Relaxed structures from a DFT study of Ge on C's site at the stacking fault (4,1) on (0001) in SiC (P63mc); 4H polytype

They can include metastable forms, forms that only their symmetry keeps from distorting, and reference structures, such as a clean host or a free molecule. Many lattices were held, and may come from another functional. Learned potentials proposed many of the starting structures, and made any amorphous part.

A periodic cell with the fault and a point defect at one site (107 C, 1 Ge and 108 Si atoms), relaxed in r2SCAN:
216
Lattice="9.2277 -5.3276 0 0 10.6552 0 0 0 22.6585" pbc="T T T"
Si 4.613 -2.664 0.003
Si 7.689 -2.664 0.002
Si -0.001 0 0.001
Si 3.075 0 0.002
Si 6.151 0 0.001
Si 1.537 2.664 0.002
Si 4.613 2.664 0.002
Si 7.689 2.664 0.002
Si -0.001 5.328 0.002
Si 3.075 5.328 0.001
Si 6.151 5.328 0.002
Si 1.537 7.992 0.002
C 4.613 -2.664 1.892
C 7.689 -2.664 1.892
C -0.001 0 1.891
C 3.076 0 1.892
C 6.151 0 1.888
C 1.538 2.664 1.892
C 4.613 2.664 1.891
C 7.689 2.663 1.892
C -0.001 5.327 1.891
C 3.075 5.328 1.888
C 6.151 5.328 1.892
C 1.537 7.991 1.892
Si 6.15 -3.551 2.513
Si 1.538 -0.888 2.512
Si 4.615 -0.887 2.511
Si 7.688 -0.887 2.511
Si -0.001 1.776 2.512
Si 3.076 1.776 2.513
Si 6.151 1.774 2.511
Si 1.539 4.441 2.511
Si 4.612 4.44 2.511
Si 7.689 4.439 2.512
Si -0.001 7.103 2.513
Si 3.075 7.102 2.511
C 6.15 -3.551 4.397
C 1.54 -0.889 4.396
C 4.617 -0.887 4.394
C 7.687 -0.885 4.394
C 0 1.778 4.396
C 3.077 1.777 4.397
C 6.15 1.772 4.394
C 1.54 4.442 4.394
C 4.61 4.44 4.394
C 7.687 4.438 4.396
C 0 7.102 4.397
C 3.077 7.1 4.394
Si 7.687 -4.439 5.021
Si 3.084 -1.781 5.016
Si 6.153 -1.776 5.028
Si 1.54 0.889 5.021
Si 4.613 0.886 5.028
Si 7.689 0.889 5.028
Si 6.143 3.547 5.015
Si 0 3.561 5.016
Si 3.074 3.552 5.028
Si 1.539 6.217 5.028
Si 4.614 6.214 5.028
Si 0 8.877 5.021
C 7.688 -4.439 6.909
C 3.095 -1.786 6.897
C 6.156 -1.776 6.922
C 1.54 0.889 6.909
C 4.612 0.884 6.921
C 7.688 0.891 6.921
C 6.134 3.541 6.896
C 0.001 3.573 6.897
C 3.072 3.551 6.922
C 1.54 6.219 6.922
C 4.616 6.212 6.921
C 0 8.877 6.909
Si 6.154 -3.553 7.545
Si 1.563 -0.902 7.502
Si 4.618 -0.891 7.544
Si 7.691 -0.883 7.543
Si 0 1.804 7.502
Si 3.075 1.775 7.545
Si 6.148 1.774 7.543
Si 1.537 4.444 7.544
Si 4.611 4.436 7.544
Si 7.665 4.425 7.501
Si 0 7.105 7.545
Si 3.081 7.102 7.543
C 6.152 -3.552 9.437
C 1.578 -0.911 9.367
C 4.618 -0.891 9.434
C 7.691 -0.884 9.433
C 0.001 1.822 9.367
C 3.076 1.776 9.437
C 6.148 1.774 9.433
C 1.538 4.444 9.434
C 4.611 4.437 9.433
C 7.651 4.417 9.367
C 0.001 7.103 9.437
C 3.081 7.102 9.433
Si 0 0 9.787
Si 4.614 -2.663 10.067
Si 7.686 -2.659 10.06
Si 3.083 0.001 10.06
Si 6.152 0 10.063
Si 1.543 2.669 10.06
Si 4.615 2.664 10.067
Si 7.688 2.657 10.06
Si 0.001 5.326 10.067
Si 3.076 5.328 10.063
Si 6.146 5.329 10.06
Si 1.541 7.985 10.06
C 4.608 -2.66 11.958
C 7.65 -2.599 11.958
Ge 0 0 11.951
C 3.153 0.003 11.958
C 6.152 0 11.954
C 7.654 2.596 11.958
C 1.579 2.729 11.958
C 4.621 2.668 11.958
C 0 5.32 11.958
C 3.076 5.328 11.954
C 6.075 5.33 11.958
C 1.575 7.924 11.958
Si 3.076 -1.776 12.59
Si 6.124 -1.745 12.586
Si 7.677 0.848 12.586
Si 4.655 0.897 12.586
Si 0 3.552 12.59
Si 3.105 3.583 12.586
Si 6.152 3.552 12.589
Si 1.551 6.176 12.586
Si 4.573 6.224 12.586
Si 7.468 -4.312 12.679
Si 1.761 1.016 12.68
Si 0 8.623 12.679
C 7.648 -4.416 14.543
C 3.073 -1.774 14.478
C 6.141 -1.772 14.482
C 1.58 0.912 14.544
C 4.623 0.895 14.482
C 7.692 0.876 14.482
C 0 3.549 14.478
C 3.087 3.556 14.482
C 6.155 3.553 14.478
C 1.536 6.204 14.482
C 4.605 6.223 14.482
C 0 8.831 14.543
Si 1.542 -0.89 15.117
Si 4.61 -0.88 15.114
Si 7.685 -0.895 15.114
Si 0 1.78 15.117
Si 6.161 1.775 15.113
Si 1.543 4.433 15.114
Si 4.618 4.448 15.113
Si 7.686 4.437 15.117
Si 3.067 7.103 15.113
Si 6.124 -3.536 15.151
Si 3.104 1.792 15.152
Si 0 7.071 15.151
C 6.136 -3.543 17.03
C 1.538 -0.888 17.008
C 4.611 -0.883 17.007
C 7.687 -0.893 17.007
C 0 1.776 17.008
C 3.091 1.785 17.03
C 6.157 1.776 17.006
C 1.54 4.435 17.007
C 4.616 4.444 17.006
C 7.689 4.44 17.008
C 0 7.086 17.029
C 3.07 7.104 17.006
Si 7.686 -4.438 17.635
Si 3.074 -1.775 17.635
Si 6.146 -1.771 17.643
Si 1.541 0.89 17.635
Si 4.621 0.89 17.643
Si 7.688 0.881 17.643
Si 0 3.55 17.636
Si 3.081 3.557 17.643
Si 6.153 3.553 17.635
Si 1.539 6.209 17.643
Si 4.607 6.218 17.643
Si 0 8.876 17.635
C 7.689 -4.439 19.525
C 3.076 -1.776 19.526
C 6.151 -1.773 19.53
C 1.538 0.888 19.525
C 4.616 0.887 19.53
C 7.687 0.886 19.53
C -0.001 3.552 19.526
C 3.076 3.554 19.531
C 6.151 3.552 19.526
C 1.539 6.214 19.53
C 4.611 6.215 19.53
C -0.001 8.879 19.525
Si 6.151 -3.551 20.148
Si 1.537 -0.888 20.147
Si -0.001 1.776 20.147
Si 3.076 1.776 20.148
Si 7.689 4.44 20.147
Si -0.001 7.103 20.148
Si 4.613 -0.888 20.151
Si 7.689 -0.888 20.151
Si 6.152 1.776 20.151
Si 1.537 4.439 20.151
Si 4.614 4.44 20.151
Si 3.075 7.104 20.151
C 6.151 -3.552 22.032
C 1.537 -0.888 22.031
C 4.612 -0.888 22.033
C 7.689 -0.888 22.033
C -0.001 1.776 22.031
C 3.075 1.776 22.032
C 6.151 1.777 22.033
C 1.537 4.439 22.033
C 4.614 4.44 22.033
C 7.689 4.44 22.031
C -0.001 7.103 22.032
C 3.075 7.104 22.033

A periodic cell with the fault and a point defect at one site (107 C, 1 Ge and 108 Si atoms), relaxed in r2SCAN:
216
Lattice="9.2277 -5.3276 0 0 10.6552 0 0 0 22.6585" pbc="T T T"
Si 4.614 -2.665 0.011
Si 7.69 -2.664 0.007
Si 0.001 0 0.007
Si 3.076 0 0.007
Si 6.152 0 0.011
Si 1.539 2.663 0.007
Si 4.614 2.663 0.007
Si 7.691 2.663 0.011
Si 0 5.327 0.011
Si 3.077 5.327 0.011
Si 6.152 5.328 0.011
Si 1.538 7.991 0.007
C 4.615 -2.664 1.899
C 7.691 -2.664 1.897
C 0.001 0 1.897
C 3.077 0 1.897
C 6.153 0 1.899
C 1.539 2.663 1.897
C 4.614 2.663 1.897
C 7.691 2.663 1.899
C 0.001 5.327 1.899
C 3.077 5.327 1.899
C 6.153 5.327 1.899
C 1.539 7.991 1.897
Si 6.153 -3.552 2.519
Si 1.539 -0.888 2.518
Si 4.615 -0.888 2.519
Si 7.691 -0.888 2.519
Si 0.001 1.775 2.518
Si 3.077 1.775 2.518
Si 6.153 1.775 2.519
Si 1.539 4.439 2.519
Si 4.615 4.439 2.519
Si 7.691 4.439 2.519
Si 0.001 7.103 2.519
Si 3.077 7.103 2.519
C 6.152 -3.553 4.402
C 1.539 -0.889 4.402
C 4.616 -0.889 4.403
C 7.691 -0.888 4.402
C 0.001 1.775 4.402
C 3.077 1.775 4.402
C 6.153 1.775 4.402
C 1.539 4.44 4.403
C 4.614 4.44 4.402
C 7.69 4.439 4.403
C 0 7.103 4.402
C 3.077 7.103 4.402
Si 7.69 -4.44 5.03
Si 3.077 -1.777 5.03
Si 6.155 -1.778 5.029
Si 1.539 0.887 5.029
Si 4.616 0.887 5.03
Si 7.691 0.887 5.032
Si 6.15 3.55 5.029
Si 0.001 3.552 5.03
Si 3.077 3.552 5.03
Si 1.539 6.218 5.029
Si 4.615 6.215 5.032
Si 0 8.878 5.03
C 3.079 -1.777 6.919
C 6.159 -1.78 6.917
C 1.539 0.887 6.919
C 4.616 0.886 6.919
C 7.691 0.887 6.924
C 6.146 3.547 6.917
C 0.002 3.553 6.918
C 3.076 3.553 6.919
C 9.226 3.551 6.919
C 1.539 6.223 6.917
C 4.615 6.215 6.924
C 7.689 6.213 6.919
Si 6.154 -3.554 7.546
Si 9.227 -3.551 7.537
Si 4.624 -0.894 7.532
Si 7.693 -0.889 7.546
Si 3.079 1.776 7.537
Si 6.151 1.774 7.546
Si 1.539 4.449 7.532
Si 4.613 4.439 7.546
Si 7.682 4.434 7.532
Si 0 7.105 7.546
Si 3.077 7.105 7.546
Si 1.539 9.765 7.537
C 9.226 -3.551 9.421
C 4.633 -0.899 9.407
C 7.694 -0.889 9.434
C 3.078 1.776 9.421
C 6.15 1.772 9.434
C 4.61 4.438 9.434
C 7.672 4.428 9.407
C 1.538 4.461 9.407
C -0.001 7.107 9.434
C 3.078 7.107 9.434
C 6.155 7.1 9.434
C 1.538 9.765 9.421
Si 3.102 -0.015 10.015
Si 1.539 2.693 10.014
Si 9.202 5.312 10.015
Si 4.619 -2.666 10.057
Si 7.692 -2.665 10.06
Si 6.156 -0.004 10.057
Si 4.613 2.662 10.06
Si 7.685 2.662 10.057
Si 0.002 5.332 10.057
Si 3.075 5.332 10.057
Si 6.149 5.324 10.057
Si 1.538 7.993 10.06
C 4.619 -2.665 11.948
C 3.118 -0.024 11.88
C 6.155 -0.004 11.948
C 1.538 2.711 11.88
C 7.686 2.662 11.948
C 0.001 5.332 11.948
C 3.075 5.332 11.948
C 6.149 5.324 11.948
C 9.187 5.304 11.88
C 7.69 -2.664 11.953
C 4.614 2.663 11.953
C 1.538 7.991 11.953
Si 1.538 0.888 12.291
Si 6.151 -1.776 12.582
Si 9.224 -1.771 12.574
Si 4.621 0.889 12.574
Si 7.69 0.888 12.575
Si 9.225 3.545 12.574
Si 3.081 3.557 12.574
Si 6.153 3.552 12.582
Si 1.538 6.214 12.583
Si 4.614 6.215 12.575
Si 7.683 6.216 12.574
Si 3.079 8.872 12.574
C 6.145 -1.772 14.475
C 9.188 -1.711 14.472
Ge 1.538 0.887 14.452
C 4.691 0.889 14.473
C 7.69 0.888 14.463
C 9.191 3.484 14.473
C 3.116 3.617 14.473
C 6.159 3.556 14.475
C 1.538 6.207 14.475
C 4.614 6.215 14.463
C 7.614 6.217 14.472
C 3.113 8.812 14.473
Si 4.613 -0.887 15.114
Si 7.664 -0.855 15.103
Si 9.212 1.736 15.104
Si 6.194 1.782 15.104
Si 1.538 4.438 15.114
Si 7.691 4.44 15.114
Si 4.64 4.473 15.104
Si 3.092 7.064 15.103
Si 6.11 7.109 15.103
Si 9.007 -3.425 15.194
Si 3.297 1.903 15.194
Si 1.538 9.512 15.195
C 4.608 -0.885 17.01
C 7.682 -0.881 17.003
C 6.162 1.779 17.003
C 9.226 1.765 17.003
C 1.538 4.432 17.011
C 4.622 4.446 17.003
C 7.696 4.443 17.01
C 3.078 7.093 17.003
C 6.142 7.107 17.003
C 9.186 -3.528 17.061
C 3.118 1.8 17.061
C 1.538 9.718 17.061
Si 6.148 -1.774 17.635
Si 1.538 0.888 17.61
Si 7.69 0.888 17.64
Si 6.156 3.554 17.636
Si 1.538 6.211 17.636
Si 4.614 6.215 17.64
Si 9.218 -1.759 17.66
Si 4.634 0.888 17.66
Si 9.218 3.534 17.66
Si 3.086 3.568 17.66
Si 7.67 6.216 17.66
Si 3.086 8.862 17.66
C 3.085 -1.781 19.543
C 6.154 -1.778 19.529
C 1.538 0.888 19.515
C 4.623 0.883 19.543
C 7.69 0.888 19.531
C 9.219 3.546 19.543
C 0 3.561 19.543
C 3.076 3.561 19.543
C 6.15 3.55 19.529
C 1.538 6.218 19.529
C 4.614 6.215 19.531
C 7.681 6.21 19.543
Si 1.538 -0.889 20.148
Si 0 1.776 20.148
Si 3.076 1.776 20.148
Si 4.62 -0.891 20.162
Si 7.688 -0.886 20.158
Si 6.155 1.776 20.158
Si 9.227 1.773 20.158
Si 1.538 4.446 20.162
Si 4.616 4.442 20.158
Si 7.684 4.436 20.162
Si 3.077 7.101 20.158
Si 6.149 7.103 20.158
C 6.151 -3.551 22.041
C 1.539 -0.888 22.034
C 4.616 -0.889 22.043
C 7.689 -0.887 22.041
C 0.001 1.775 22.034
C 3.076 1.775 22.034
C 6.154 1.776 22.041
C 1.539 4.441 22.043
C 4.616 4.44 22.041
C 7.689 4.438 22.043
C 0 7.101 22.041
C 3.076 7.101 22.041

A periodic cell with the fault and a point defect at one site (107 C, 1 Ge and 108 Si atoms), relaxed in r2SCAN:
216
Lattice="9.2277 -5.3276 0 0 10.6552 0 0 0 22.6585" pbc="T T T"
C 7.686 -2.661 1.882
C 0 0.001 1.884
C 3.076 -0.001 1.884
C 6.151 0.001 1.884
C 9.223 0.002 1.882
C 1.536 2.665 1.884
C 4.615 2.665 1.884
C 7.693 2.667 1.882
C 3.076 5.328 1.884
C 6.155 5.33 1.882
C 1.538 7.987 1.882
C 4.613 7.987 1.882
Si 6.151 -3.551 2.509
Si 9.222 -3.548 2.5
Si 4.614 -0.894 2.5
Si 7.688 -0.887 2.509
Si 3.076 1.776 2.503
Si 6.157 1.779 2.5
Si 1.532 4.443 2.5
Si 4.619 4.443 2.5
Si 7.691 4.441 2.509
Si 0 7.104 2.509
Si 3.076 7.102 2.509
Si 1.538 9.762 2.5
C 6.151 -3.552 4.395
C 9.216 -3.546 4.379
C 4.615 -0.9 4.379
C 7.688 -0.887 4.396
C 3.076 1.776 4.392
C 6.163 1.781 4.379
C 1.527 4.447 4.379
C 4.624 4.447 4.379
C 7.691 4.441 4.396
C 0 7.104 4.396
C 3.076 7.102 4.397
C 1.536 9.755 4.379
Si 3.076 -1.777 5.023
Si 6.153 -1.778 5.027
Si 9.227 -1.775 5.023
Si 1.511 0.873 4.984
Si 4.64 0.873 4.984
Si 7.692 0.888 5.027
Si 9.226 3.549 5.027
Si 3.076 3.582 4.984
Si 6.152 3.552 5.023
Si 1.536 6.218 5.027
Si 4.615 6.218 5.027
Si 7.687 6.216 5.027
C 6.154 -1.779 6.922
C 9.227 -1.776 6.921
C 1.498 0.865 6.856
C 4.654 0.865 6.856
C 7.693 0.887 6.922
C 9.226 3.549 6.922
C 3.076 3.598 6.856
C 6.153 3.552 6.921
C 1.536 6.219 6.922
C 4.615 6.218 6.922
C 7.686 6.215 6.922
C 3.076 8.878 6.921
Si 3.076 1.776 7.265
Si 9.221 -3.549 7.546
Si 4.615 -0.895 7.546
Si 6.158 1.778 7.546
Si 1.532 4.444 7.546
Si 4.619 4.444 7.546
Si 1.537 9.76 7.546
Si 6.152 -3.552 7.55
Si 7.687 -0.887 7.551
Si 7.692 4.441 7.55
Si 0 7.103 7.55
Si 3.076 7.101 7.55
C 6.152 -3.553 9.44
C 9.151 -3.549 9.443
C 4.65 -0.956 9.443
C 7.683 -0.885 9.442
Ge 3.075 1.775 9.432
C 6.228 1.779 9.443
C 7.697 4.443 9.442
C 1.497 4.504 9.443
C 4.655 4.503 9.443
C 0 7.103 9.44
C 3.076 7.095 9.442
C 1.502 9.699 9.443
Si 7.649 -2.655 10.072
Si 0.001 0 10.074
Si 6.151 0 10.074
Si 9.199 0.03 10.072
Si 7.73 2.673 10.072
Si 3.076 5.326 10.074
Si 6.18 5.357 10.072
Si 1.525 7.951 10.072
Si 4.626 7.951 10.072
Si 3.076 -0.256 10.166
Si 1.317 2.791 10.166
Si 4.834 2.79 10.165
C 7.681 -2.657 11.968
C 0.004 0.001 11.963
C 3.076 -0.049 12.031
C 6.149 0.001 11.963
C 9.217 0.004 11.968
C 1.496 2.688 12.031
C 4.656 2.687 12.031
C 7.699 2.67 11.968
C 3.076 5.323 11.962
C 6.163 5.331 11.968
C 1.54 7.979 11.968
C 4.612 7.979 11.968
Si 7.695 -4.433 12.593
Si 6.144 -1.776 12.593
Si 9.2 -1.76 12.632
Si 1.534 0.885 12.599
Si 4.618 0.885 12.599
Si 7.686 0.894 12.593
Si 3.076 3.556 12.599
Si 6.18 3.567 12.632
Si 1.535 6.207 12.593
Si 4.618 6.208 12.593
Si 3.076 8.846 12.632
Si 0.009 8.879 12.593
C 7.693 -4.438 14.481
C 6.148 -1.775 14.481
C 9.212 -1.767 14.506
C 1.538 0.887 14.485
C 4.615 0.887 14.485
C 7.687 0.89 14.481
C 3.076 3.552 14.486
C 6.168 3.56 14.506
C 1.538 6.211 14.481
C 4.615 6.211 14.481
C 0.004 8.88 14.481
C 3.076 8.86 14.506
Si 6.152 -3.552 15.109
Si 4.612 -0.891 15.116
Si 7.68 -0.883 15.122
Si -0.001 1.778 15.116
Si 3.076 1.775 15.112
Si 6.153 1.778 15.116
Si 1.535 4.438 15.116
Si 4.617 4.439 15.116
Si 7.7 4.445 15.122
Si 0.001 7.103 15.109
Si 3.076 7.091 15.122
Si 1.54 9.764 15.116
C 6.152 -3.552 17.001
C 1.539 -0.888 17.004
C 4.614 -0.889 17.004
C 7.685 -0.885 17.008
C 0 1.776 17.004
C 3.076 1.776 17.002
C 6.152 1.776 17.004
C 1.538 4.439 17.004
C 4.615 4.439 17.004
C 7.695 4.442 17.008
C 0 7.103 17.001
C 3.076 7.098 17.008
Si 7.691 -4.438 17.632
Si 6.15 -1.776 17.632
Si 9.226 -1.775 17.63
Si 1.538 0.888 17.63
Si 4.614 0.888 17.63
Si 7.689 0.889 17.632
Si 3.076 3.551 17.63
Si 6.153 3.552 17.63
Si 1.537 6.214 17.632
Si 4.615 6.214 17.632
Si 0.002 8.879 17.632
Si 3.076 8.877 17.63
C 7.69 -4.439 19.52
C 3.076 -1.776 19.519
C 6.151 -1.776 19.52
C 1.538 0.888 19.52
C 4.614 0.888 19.52
C 7.69 0.889 19.52
C 0 3.552 19.519
C 3.076 3.552 19.52
C 6.152 3.552 19.519
C 1.537 6.215 19.52
C 4.615 6.215 19.52
C 0.001 8.879 19.52
Si 6.152 -3.552 20.142
Si 1.538 -0.888 20.142
Si 4.613 -0.888 20.142
Si 7.689 -0.887 20.14
Si 0 1.776 20.142
Si 3.076 1.776 20.141
Si 6.152 1.776 20.142
Si 1.537 4.44 20.142
Si 4.614 4.44 20.142
Si 7.69 4.44 20.14
Si 0 7.104 20.142
Si 3.076 7.103 20.14
C 6.151 -3.551 22.023
C 1.538 -0.888 22.025
C 4.613 -0.888 22.025
C 7.689 -0.887 22.023
C -0.001 1.777 22.025
C 3.075 1.776 22.025
C 6.152 1.777 22.025
C 1.537 4.44 22.025
C 4.614 4.44 22.025
C 7.69 4.44 22.023
C 0 7.104 22.023
C 3.076 7.103 22.023
Si 7.688 -2.662 22.652
Si -0.001 0 22.653
Si 3.076 0 22.653
Si 6.152 0 22.653
Si 9.225 0.001 22.652
Si 1.537 2.664 22.653
Si 4.614 2.664 22.653
Si 7.691 2.666 22.652
Si 3.075 5.328 22.653
Si 6.153 5.329 22.652
Si 1.538 7.99 22.652
Si 4.613 7.99 22.652

A periodic cell with the fault and a point defect at one site (107 C, 1 Ge and 108 Si atoms), relaxed in r2SCAN:
216
Lattice="9.2277 -5.3276 0 0 10.6552 0 0 0 22.6585" pbc="T T T"
Si 7.685 -2.661 0.02
Si 3.076 -0.002 0.011
Si 6.154 -0.001 0.016
Si 9.223 0.002 0.02
Si 1.537 2.664 0.011
Si 4.615 2.664 0.011
Si 7.695 2.667 0.02
Si 3.077 5.329 0.016
Si 6.158 5.329 0.02
Si 9.227 5.326 0.016
Si 1.539 7.985 0.021
Si 4.614 7.985 0.02
C 7.688 -2.662 1.908
C 0 -0.001 1.905
C 3.076 0 1.902
C 6.152 -0.001 1.904
C 9.225 0 1.908
C 1.539 2.663 1.902
C 4.614 2.663 1.902
C 7.693 2.665 1.908
C 3.076 5.327 1.904
C 6.155 5.328 1.908
C 1.539 7.988 1.908
C 4.613 7.988 1.908
Si 6.152 -3.552 2.53
Si 1.538 -0.889 2.524
Si 4.614 -0.889 2.524
Si 7.688 -0.888 2.529
Si 0 1.776 2.524
Si 3.076 1.775 2.524
Si 6.152 1.776 2.524
Si 1.538 4.439 2.524
Si 4.615 4.439 2.524
Si 7.692 4.44 2.529
Si 0 7.103 2.53
Si 3.076 7.101 2.529
C 6.152 -3.552 4.411
C 1.538 -0.889 4.408
C 4.614 -0.889 4.408
C 7.689 -0.888 4.411
C 0 1.775 4.408
C 3.076 1.775 4.407
C 6.152 1.775 4.408
C 1.538 4.439 4.408
C 4.614 4.44 4.408
C 7.69 4.439 4.411
C 0 7.103 4.411
C 3.076 7.102 4.411
Si 7.69 -4.44 5.039
Si 3.076 -1.776 5.036
Si 6.152 -1.777 5.039
Si 1.538 0.887 5.036
Si 4.614 0.887 5.036
Si 7.69 0.887 5.039
Si 0.001 3.551 5.036
Si 3.076 3.551 5.036
Si 6.151 3.551 5.036
Si 1.538 6.215 5.039
Si 4.614 6.215 5.039
Si 0 8.879 5.039
C 3.076 -1.775 6.924
C 6.152 -1.777 6.928
C 1.537 0.887 6.925
C 4.614 0.887 6.925
C 7.69 0.887 6.928
C 0.001 3.55 6.924
C 3.076 3.552 6.925
C 6.15 3.55 6.923
C 9.227 3.551 6.928
C 1.538 6.216 6.928
C 4.613 6.216 6.928
C 7.689 6.214 6.928
Si 4.614 -0.889 7.546
Si 7.693 -0.891 7.546
Si -0.001 1.775 7.546
Si 3.076 1.775 7.545
Si 6.152 1.775 7.546
Si 1.538 4.439 7.546
Si 4.614 4.44 7.546
Si 7.686 4.437 7.546
Si 3.076 7.107 7.546
Si 1.537 9.766 7.546
Si 6.151 -3.552 7.551
Si 0 7.103 7.551
C 6.152 -3.552 9.438
C 9.226 -3.554 9.429
C 4.616 -0.889 9.429
C 7.697 -0.893 9.428
C 3.076 1.775 9.428
C 6.153 1.773 9.429
C 1.539 4.441 9.429
C 4.613 4.441 9.429
C 7.682 4.435 9.428
C 0 7.103 9.438
C 3.076 7.111 9.428
C 1.536 9.767 9.429
Si 3.076 -0.002 10.049
Si 6.161 -0.006 10.045
Si 1.536 2.664 10.049
Si 4.616 2.664 10.049
Si 3.076 5.338 10.045
Si 9.218 5.322 10.045
Si 4.614 -2.661 10.06
Si 7.692 -2.666 10.06
Si 7.687 2.661 10.06
Si 0.003 5.325 10.06
Si 6.149 5.326 10.06
Si 1.538 7.994 10.06
C 4.615 -2.659 11.949
C 7.694 -2.668 11.949
C 3.076 -0.002 11.931
C 6.171 -0.012 11.92
C 1.537 2.664 11.931
C 4.616 2.664 11.931
C 7.686 2.659 11.949
C 0.006 5.325 11.949
C 3.076 5.349 11.92
C 6.147 5.325 11.949
C 9.209 5.316 11.92
C 1.537 7.996 11.949
Si 1.513 0.873 12.524
Si 4.639 0.873 12.524
Si 3.076 3.58 12.524
Si 3.076 -1.772 12.576
Si 6.159 -1.778 12.571
Si 7.694 0.882 12.571
Si 0.005 3.548 12.575
Si 6.148 3.549 12.575
Si 9.221 3.55 12.571
Si 1.54 6.221 12.571
Si 4.612 6.221 12.571
Si 7.686 6.21 12.571
C 1.499 0.864 14.387
C 4.654 0.864 14.387
C 3.076 3.597 14.387
C 3.076 -1.769 14.471
C 6.161 -1.778 14.46
C 7.696 0.881 14.46
C 0.007 3.547 14.471
C 6.145 3.547 14.471
C 9.22 3.55 14.46
C 1.541 6.223 14.46
C 4.611 6.223 14.46
C 7.685 6.208 14.46
Si 3.076 1.775 14.808
Si 6.152 -3.553 15.092
Si 9.222 -3.562 15.091
Si 4.625 -0.889 15.091
Si 7.697 -0.892 15.101
Si 6.158 1.766 15.091
Si 1.544 4.449 15.091
Si 4.609 4.449 15.091
Si 7.684 4.435 15.101
Si 0 7.103 15.093
Si 3.076 7.11 15.101
Si 1.527 9.766 15.091
C 6.152 -3.552 16.986
C 9.152 -3.561 16.995
C 4.66 -0.95 16.995
C 7.702 -0.895 16.999
Ge 3.076 1.774 16.98
C 6.228 1.766 16.995
C 7.679 4.432 16.999
C 1.509 4.509 16.995
C 4.644 4.509 16.995
C 0.001 7.103 16.986
C 3.077 7.116 16.999
C 1.493 9.705 16.995
Si 3.076 -1.768 17.632
Si 6.182 -1.81 17.627
Si 7.734 0.878 17.627
Si 0.008 3.547 17.632
Si 6.145 3.547 17.632
Si 9.199 3.518 17.627
Si 7.647 6.206 17.627
Si 1.525 6.257 17.626
Si 4.628 6.257 17.626
Si 1.317 0.759 17.722
Si 4.835 0.76 17.722
Si 3.077 3.805 17.722
C 3.076 -1.767 19.531
C 6.161 -1.784 19.526
C 7.701 0.883 19.526
C 0.009 3.547 19.531
C 6.144 3.546 19.531
C 9.219 3.543 19.526
C 1.537 6.226 19.526
C 4.617 6.226 19.526
C 7.679 6.211 19.526
C 1.496 0.863 19.587
C 4.657 0.863 19.587
C 3.077 3.6 19.587
Si 3.076 1.775 20.132
Si 6.152 -3.552 20.159
Si 9.208 -3.553 20.178
Si 4.625 -0.906 20.178
Si 7.696 -0.891 20.152
Si 6.173 1.774 20.178
Si 7.685 4.436 20.152
Si 1.529 4.457 20.178
Si 4.624 4.457 20.178
Si 0.001 7.103 20.159
Si 3.077 7.109 20.152
Si 1.527 9.749 20.178
C 6.152 -3.552 22.045
C 7.69 -0.888 22.04
C 3.076 1.775 22.029
C 7.691 4.44 22.04
C 0 7.103 22.045
C 3.076 7.102 22.04
C 9.219 -3.548 22.055
C 4.616 -0.899 22.055
C 6.162 1.779 22.055
C 1.531 4.445 22.055
C 4.623 4.445 22.055
C 1.537 9.756 22.055
